Relaxed crystal structures

Ti2PbO (P63/mmc), relaxed in r2SCAN:
{"group": "P6_3/mmc", "cell": {"a": 3.305, "c": 12.94}, "sites": [["Ti", "4f", "1/3", "2/3", 0.0719], ["Pb", "2d", "1/3", "2/3", 0.75], ["O", "2a", 0, 0, 0]]}

Ti8Pb3O4 (C2/m), relaxed in r2SCAN:
{"group": "C2/m", "cell": {"a": 10.164, "b": 5.827, "c": 7.792, "beta": 103.03}, "sites": [["Ti", "4i", 0.1892, 0, 0.6643], ["Ti", "4i", 0.3049, 0, 0.3333], ["Ti", "8j", 0.0545, 0.2538, 0.3194], ["Pb", "2a", 0, 0, 0], ["Pb", "4i", 0.3476, 0, 0.9982], ["O", "2c", 0, 0, 0.5], ["O", "2d", 0, 0.5, 0.5], ["O", "4f", 0.25, 0.25, 0.5]]}

Ti17O32 (Imm2), relaxed in r2SCAN:
{"group": "Imm2", "cell": {"a": 7.747, "b": 7.614, "c": 18.816}, "sites": [["Ti", "2a", 0, 0, 0.02], ["Ti", "8e", 0.2626, 0.2571, 0.9858], ["Ti", "4c", 0.2569, 0, 0.1183], ["Ti", "4c", 0.2515, 0, 0.6147], ["Ti", "2a", 0, 0, 0.2328], ["Ti", "2a", 0, 0, 0.7361], ["Ti", "2b", 0, 0.5, 0.236], ["Ti", "2b", 0, 0.5, 0.739], ["Ti", "4d", 0, 0.2481, 0.3586], ["Ti", "4d", 0, 0.2496, 0.8608], ["O", "8e", 0.249, 0.2499, 0.0921], ["O", "8e", 0.2492, 0.2505, 0.8826], ["O", "4c", 0.2595, 0, 0.0048], ["O", "4c", 0.2533, 0, 0.2216], ["O", "4c", 0.2553, 0, 0.5069], ["O", "4c", 0.2497, 0, 0.7175], ["O", "2a", 0, 0, 0.1249], ["O", "2a", 0, 0, 0.3393], ["O", "2a", 0, 0, 0.6333], ["O", "2a", 0, 0, 0.844], ["O", "2b", 0, 0.5, 0.1325], ["O", "2b", 0, 0.5, 0.341], ["O", "2b", 0, 0.5, 0.6356], ["O", "2b", 0, 0.5, 0.8457], ["O", "4d", 0, 0.2494, 0.2548], ["O", "4d", 0, 0.2401, 0.4657], ["O", "4d", 0, 0.2489, 0.7593], ["O", "4d", 0, 0.2257, 0.9722]]}

Ti12O23 (C2/m), relaxed in r2SCAN:
{"group": "C2/m", "cell": {"a": 10.115, "b": 3.788, "c": 21.585, "beta": 106.77}, "sites": [["Ti", "4i", 0.2022, 0, 0.0478], ["Ti", "4i", 0.9587, 0, 0.0961], ["Ti", "4i", 0.1779, 0, 0.2229], ["Ti", "4i", 0.9192, 0, 0.2658], ["Ti", "4i", 0.1453, 0, 0.3933], ["Ti", "4i", 0.8869, 0, 0.4363], ["O", "2a", 0, 0, 0], ["O", "4i", 0.7463, 0, 0.0428], ["O", "4i", 0.413, 0, 0.0857], ["O", "4i", 0.1562, 0, 0.1266], ["O", "4i", 0.9738, 0, 0.1847], ["O", "4i", 0.7158, 0, 0.2263], ["O", "4i", 0.3796, 0, 0.2575], ["O", "4i", 0.122, 0, 0.2994], ["O", "4i", 0.9418, 0, 0.3569], ["O", "4i", 0.6841, 0, 0.399], ["O", "4i", 0.3477, 0, 0.4292], ["O", "4i", 0.0899, 0, 0.4713]]}

Ti12O23 (C2/m), relaxed in PBEsol:
{"group": "C2/m", "cell": {"a": 10.092, "b": 3.768, "c": 21.477, "beta": 106.91}, "sites": [["Ti", "4i", 0.2022, 0, 0.0475], ["Ti", "4i", 0.9625, 0, 0.0923], ["Ti", "4i", 0.1752, 0, 0.2217], ["Ti", "4i", 0.9192, 0, 0.2637], ["Ti", "4i", 0.1439, 0, 0.3929], ["Ti", "4i", 0.8873, 0, 0.4356], ["O", "2a", 0, 0, 0], ["O", "4i", 0.7424, 0, 0.0422], ["O", "4i", 0.415, 0, 0.0843], ["O", "4i", 0.1618, 0, 0.1274], ["O", "4i", 0.9738, 0, 0.1839], ["O", "4i", 0.715, 0, 0.2259], ["O", "4i", 0.3796, 0, 0.2573], ["O", "4i", 0.122, 0, 0.2994], ["O", "4i", 0.9415, 0, 0.3565], ["O", "4i", 0.6837, 0, 0.3988], ["O", "4i", 0.3477, 0, 0.4292], ["O", "4i", 0.09, 0, 0.4714]]}

Ti10O19 (P-1), relaxed in r2SCAN:
{"group": "P-1", "cell": {"a": 5.398, "b": 7.558, "c": 34.21, "alpha": 90.01, "beta": 90.62, "gamma": 110.48}, "sites": [["Ti", "2i", 0.0003, 0.2483, 0.409], ["Ti", "2i", 0.0003, 0.4992, 0.0908], ["Ti", "2i", 0.0036, 0.0014, 0.0908], ["Ti", "2i", 0.0069, 0.7537, 0.4109], ["Ti", "2i", 0.1505, 0.286, 0.7808], ["Ti", "2i", 0.1581, 0.7909, 0.7787], ["Ti", "2i", 0.1605, 0.0413, 0.2782], ["Ti", "2i", 0.1599, 0.5387, 0.2775], ["Ti", "2i", 0.2833, 0.0706, 0.0126], ["Ti", "2i", 0.2841, 0.5714, 0.0122], ["Ti", "2i", 0.2848, 0.321, 0.5125], ["Ti", "2i", 0.285, 0.3209, 0.691], ["Ti", "2i", 0.2859, 0.8218, 0.5137], ["Ti", "2i", 0.3013, 0.5725, 0.1937], ["Ti", "2i", 0.3059, 0.8268, 0.6947], ["Ti", "2i", 0.3116, 0.0797, 0.1942], ["Ti", "2i", 0.43, 0.6072, 0.3845], ["Ti", "2i", 0.4318, 0.3573, 0.8853], ["Ti", "2i", 0.4325, 0.8586, 0.884], ["Ti", "2i", 0.4365, 0.1092, 0.3829], ["O", "2i", 0.0599, 0.765, 0.2753], ["O", "2i", 0.0643, 0.5164, 0.7761], ["O", "2i", 0.0689, 0.017, 0.776], ["O", "2i", 0.0687, 0.2672, 0.9054], ["O", "2i", 0.0685, 0.7672, 0.9056], ["O", "2i", 0.073, 0.0182, 0.4058], ["O", "2i", 0.0735, 0.5182, 0.9653], ["O", "2i", 0.0737, 0.0187, 0.9653], ["O", "2i", 0.0738, 0.2683, 0.2752], ["O", "2i", 0.0748, 0.2694, 0.4653], ["O", "2i", 0.0749, 0.5188, 0.4053], ["O", "2i", 0.0757, 0.7683, 0.4656], ["O", "2i", 0.2045, 0.3011, 0.6386], ["O", "2i", 0.2102, 0.8027, 0.6387], ["O", "2i", 0.2145, 0.0533, 0.1386], ["O", "2i", 0.2136, 0.5541, 0.6984], ["O", "2i", 0.2155, 0.5539, 0.1384], ["O", "2i", 0.2168, 0.0537, 0.6985], ["O", "2i", 0.2192, 0.8052, 0.1989], ["O", "2i", 0.2255, 0.3058, 0.1986], ["O", "2i", 0.3376, 0.8341, 0.8274], ["O", "2i", 0.3409, 0.0835, 0.3269], ["O", "2i", 0.3417, 0.3356, 0.8268], ["O", "2i", 0.3555, 0.0889, 0.5092], ["O", "2i", 0.3554, 0.3389, 0.0091], ["O", "2i", 0.3551, 0.8388, 0.009], ["O", "2i", 0.3574, 0.3399, 0.5695], ["O", "2i", 0.3566, 0.5892, 0.5093], ["O", "2i", 0.3573, 0.5892, 0.8868], ["O", "2i", 0.3577, 0.0895, 0.8867], ["O", "2i", 0.3594, 0.5912, 0.3254], ["O", "2i", 0.3586, 0.8392, 0.5693], ["O", "2i", 0.3603, 0.3401, 0.386], ["O", "2i", 0.3612, 0.0903, 0.069], ["O", "2i", 0.3615, 0.5904, 0.0689], ["O", "2i", 0.3615, 0.8402, 0.3866], ["O", "2i", 0.4908, 0.3724, 0.7511], ["O", "2i", 0.4978, 0.875, 0.7502]]}

Ti6O11 (C2/m), relaxed in r2SCAN:
{"group": "C2/m", "cell": {"a": 12.322, "b": 3.777, "c": 9.531, "beta": 114.25}, "sites": [["Ti", "4i", 0.1482, 0, -0.0032], ["Ti", "4i", 0.0838, 0, 0.3003], ["Ti", "4i", 0.7774, 0, 0.2876], ["O", "2a", 0, 0, 0], ["O", "4i", 0.691, 0, 0.0334], ["O", "4i", 0.2335, 0, 0.2444], ["O", "4i", 0.9168, 0, 0.2311], ["O", "4i", 0.6097, 0, 0.2754], ["O", "4i", 0.1377, 0, 0.5052]]}

Ti10O19 (C2/m), relaxed in r2SCAN:
{"group": "C2/m", "cell": {"a": 12.262, "b": 3.758, "c": 16.054, "beta": 111.33}, "sites": [["Ti", "4i", 0.1491, 0, 0.9989], ["Ti", "4i", 0.0717, 0, 0.1737], ["Ti", "4i", 0.7695, 0, 0.1711], ["Ti", "4i", 0.1885, 0, 0.4129], ["Ti", "4i", 0.8909, 0, 0.4123], ["O", "2a", 0, 0, 0], ["O", "4i", 0.6893, 0, 0.0188], ["O", "4i", 0.2259, 0, 0.143], ["O", "4i", 0.9063, 0, 0.1339], ["O", "4i", 0.5989, 0, 0.1592], ["O", "4i", 0.1157, 0, 0.2929], ["O", "4i", 0.8414, 0, 0.2882], ["O", "4i", 0.0522, 0, 0.4442], ["O", "4i", 0.3545, 0, 0.4164], ["O", "4i", 0.7307, 0, 0.4367]]}

Ti9O17 (C2/m), relaxed in r2SCAN:
{"group": "C2/m", "cell": {"a": 9.812, "b": 3.885, "c": 15.355, "beta": 95.04}, "sites": [["Ti", "2a", 0, 0, 0], ["Ti", "4i", 0.3132, 0, 0.0722], ["Ti", "4i", 0.1763, 0, 0.2355], ["Ti", "4i", 0.4831, 0, 0.3025], ["Ti", "4i", 0.3478, 0, 0.4675], ["O", "2b", 0, 0.5, 0], ["O", "4i", 0.8141, 0, 0.0494], ["O", "4i", 0.1261, 0, 0.11], ["O", "4i", 0.3651, 0, 0.187], ["O", "4i", 0.6519, 0, 0.2445], ["O", "4i", 0.0084, 0, 0.2887], ["O", "4i", 0.2999, 0, 0.343], ["O", "4i", 0.5324, 0, 0.4228], ["O", "4i", 0.8213, 0, 0.4775]]}

Ti10O19 (P-1), relaxed in r2SCAN:
{"group": "P-1", "cell": {"a": 7.122, "b": 8.866, "c": 10.24, "alpha": 95.1, "beta": 100.06, "gamma": 106.12}, "sites": [["Ti", "2i", 0.2929, 0.2112, 0.0543], ["Ti", "2i", 0.8676, 0.6231, 0.1536], ["Ti", "2i", 0.458, 0.0384, 0.2514], ["Ti", "2i", 0.0535, 0.4541, 0.3601], ["Ti", "2i", 0.5925, 0.8518, 0.462], ["Ti", "2i", 0.7931, 0.2091, 0.0505], ["Ti", "2i", 0.369, 0.6224, 0.1494], ["Ti", "2i", 0.9579, 0.0428, 0.2482], ["Ti", "2i", 0.5504, 0.4517, 0.3618], ["Ti", "2i", 0.0927, 0.8519, 0.4641], ["O", "2i", 0.7912, 0.9868, 0.0778], ["O", "2i", 0.3779, 0.4087, 0.1855], ["O", "2i", 0.9509, 0.8259, 0.2891], ["O", "2i", 0.5059, 0.2376, 0.3915], ["O", "2i", 0.0723, 0.6506, 0.4962], ["O", "2i", 0.7887, 0.4292, 0.0281], ["O", "2i", 0.368, 0.8404, 0.1386], ["O", "2i", 0.9549, 0.2606, 0.2417], ["O", "2i", 0.5348, 0.6793, 0.3378], ["O", "2i", 0.1192, 0.1051, 0.4491], ["O", "2i", 0.6191, 0.6652, 0.0863], ["O", "2i", 0.2016, 0.0804, 0.1897], ["O", "2i", 0.7813, 0.4965, 0.293], ["O", "2i", 0.3532, 0.9251, 0.4052], ["O", "2i", 0.9586, 0.7486, 0.0185], ["O", "2i", 0.5451, 0.1678, 0.1207], ["O", "2i", 0.1231, 0.586, 0.2291], ["O", "2i", 0.7209, 1.023, 0.3526], ["O", "2i", 0.3082, 0.4585, 0.4495]]}
